Relaxed crystal structures

Li2NiIn2O5 (C2/c), relaxed in r2SCAN:
{"group": "C2/c", "cell": {"a": 5.394, "b": 15.284, "c": 6.109, "beta": 124.81}, "sites": [["Ni", "4e", 0, -0.0022, 0.25], ["In", "4e", 0, 0.1996, 0.25], ["Li", "4e", 0, 0.4045, 0.25], ["In", "4e", 0, 0.598, 0.25], ["Li", "4e", 0, 0.8017, 0.25], ["O", "4b", 0, 0.5, 0], ["O", "8f", 0.4851, 0.2007, 0.4901], ["O", "8f", 0.5107, 0.4058, 0.5094]]}

Li5Zn2Ni3In5O15 (Imm2), relaxed in r2SCAN:
{"group": "Imm2", "cell": {"a": 15.526, "b": 4.264, "c": 9.258}, "sites": [["Ni", "2a", 0, 0, 0], ["Zn", "4c", 0.2001, 0, 0.0008], ["Ni", "4c", 0.4006, 0, -0.0001], ["Li", "2a", 0, 0, 0.3524], ["Li", "4c", 0.1982, 0, 0.3558], ["Li", "4c", 0.4003, 0, 0.3527], ["In", "2a", 0, 0, 0.6739], ["In", "4c", 0.1995, 0, 0.6753], ["In", "4c", 0.4005, 0, 0.6756], ["O", "2b", 0, 0.5, 0.0077], ["O", "4c", 0.2998, 0, 0.5092], ["O", "4c", 0.1001, 0, 0.5072], ["O", "2b", 0, 0.5, 0.3416], ["O", "4c", 0.3003, 0, 0.8396], ["O", "4c", 0.0991, 0, 0.84], ["O", "2b", 0, 0.5, 0.6504], ["O", "4c", 0.3028, 0, 0.1545], ["O", "4c", 0.0981, 0, 0.1545]]}

Li6Ni3In5GaO15 (C2/c), relaxed in r2SCAN:
{"group": "C2/c", "cell": {"a": 5.365, "b": 15.129, "c": 18.156, "beta": 124.75}, "sites": [["Ni", "4e", 0, -0.0024, 0.25], ["Ni", "8f", -0.0009, -0.0037, 0.0834], ["Ga", "4e", 0, 0.7975, 0.25], ["In", "8f", 0.0033, 0.1998, 0.0847], ["Li", "4e", 0, 0.5963, 0.25], ["Li", "8f", 0.0193, 0.403, 0.0872], ["In", "4e", 0, 0.398, 0.25], ["In", "8f", 0.0034, 0.5983, 0.0856], ["Li", "4e", 0, 0.199, 0.25], ["Li", "8f", -0.0288, 0.8023, 0.0816], ["O", "4b", 0, 0.5, 0], ["O", "8f", 0.0029, 0.4983, 0.3333], ["O", "8f", 0.4908, 0.2042, 0.1675], ["O", "8f", 0.4844, 0.2021, 0.4947], ["O", "8f", 0.4416, 0.2016, 0.8231], ["O", "8f", 0.5073, 0.3984, 0.1715], ["O", "8f", 0.5133, 0.4051, 0.5036], ["O", "8f", 0.5084, 0.4076, 0.8354]]}

Li5Zn2Ni3In5O15 (C2), relaxed in r2SCAN:
{"group": "C2", "cell": {"a": 5.3, "b": 9.181, "c": 12.691, "beta": 98.21}, "sites": [["Ni", "2a", 0, 0, 0], ["Li", "2a", 0, 0.3256, 0], ["In", "2a", 0, 0.6678, 0], ["Ni", "4c", 0.3896, 0.3307, 0.1989], ["Li", "4c", 0.4144, 0.6544, 0.1995], ["In", "4c", 0.4041, -0.0076, 0.1989], ["Zn", "4c", 0.7961, 0.6548, 0.3995], ["Li", "4c", 0.8066, -0.012, 0.4009], ["In", "4c", 0.7943, 0.3217, 0.3986], ["O", "4c", 0.7053, -0.0038, 0.0994], ["O", "4c", 0.6742, 0.3391, 0.1003], ["O", "4c", 0.7013, 0.6622, 0.0987], ["O", "4c", 0.1003, -0.0094, 0.3001], ["O", "4c", 0.0993, 0.3241, 0.2979], ["O", "4c", 0.0745, 0.6675, 0.2969], ["O", "2b", 0, 0.4888, 0.5], ["O", "2b", 0, 0.8122, 0.5], ["O", "2b", 0, 0.1582, 0.5]]}

Li5Zn2Ni3In5O15 (Cmcm), relaxed in r2SCAN:
{"group": "Cmcm", "cell": {"a": 4.262, "b": 68.254, "c": 4.286}, "sites": [["Ni", "4c", 0, 0.2499, 0.25], ["Ni", "4c", 0, 0.72, 0.25], ["Ni", "4c", 0, 0.7801, 0.25], ["Zn", "4c", 0, 0.3103, 0.25], ["Zn", "4c", 0, 0.1891, 0.25], ["In", "4c", 0, 0.3777, 0.25], ["In", "4c", 0, 0.5173, 0.25], ["In", "4c", 0, 0.6566, 0.25], ["In", "4c", 0, 0.9128, 0.25], ["In", "4c", 0, 0.0523, 0.25], ["Li", "4c", 0, 0.4486, 0.25], ["Li", "4c", 0, 0.5874, 0.25], ["Li", "4c", 0, 0.8403, 0.25], ["Li", "4c", 0, 0.9825, 0.25], ["Li", "4c", 0, 0.1244, 0.25], ["O", "4c", 0, 0.2799, 0.25], ["O", "4c", 0, 0.3441, 0.25], ["O", "4c", 0, 0.4097, 0.25], ["O", "4c", 0, 0.4851, 0.25], ["O", "4c", 0, 0.5494, 0.25], ["O", "4c", 0, 0.6249, 0.25], ["O", "4c", 0, 0.6892, 0.25], ["O", "4c", 0, 0.7499, 0.25], ["O", "4c", 0, 0.8101, 0.25], ["O", "4c", 0, 0.8804, 0.25], ["O", "4c", 0, 0.9451, 0.25], ["O", "4c", 0, 0.02, 0.25], ["O", "4c", 0, 0.0843, 0.25], ["O", "4c", 0, 0.1583, 0.25], ["O", "4c", 0, 0.22, 0.25]]}

Li5Zn2Ni3In5O15 (Cm), relaxed in r2SCAN:
{"group": "Cm", "cell": {"a": 5.453, "b": 9.413, "c": 12.495, "beta": 89.6}, "sites": [["O", "2a", 0, 0, 0], ["O", "4b", 0.0053, 0.3324, 0.0001], ["In", "2a", 0.3325, 0, 0.0862], ["In", "4b", 0.3363, 0.3338, 0.0899], ["O", "2a", 0.6729, 0, 0.1909], ["O", "4b", 0.6645, 0.3377, 0.1894], ["Ni", "2a", 0.0007, 0, 0.2928], ["Li", "4b", 0.0116, 0.3466, 0.2956], ["O", "2a", 0.3231, 0, 0.3847], ["O", "4b", 0.3386, 0.3428, 0.3899], ["Ni", "2a", 0.6732, 0, 0.4862], ["In", "4b", 0.67, 0.3313, 0.4872], ["O", "2a", 0.0066, 0, 0.5827], ["O", "4b", 0.0047, 0.3443, 0.5764], ["Ni", "2a", 0.3368, 0, 0.6832], ["Li", "4b", 0.337, 0.3525, 0.6839], ["O", "2a", 0.6559, 0, 0.7776], ["O", "4b", 0.6771, 0.3381, 0.7787], ["Li", "2a", 0.0037, 0, 0.8468], ["Zn", "4b", 0.0068, 0.327, 0.8421]]}
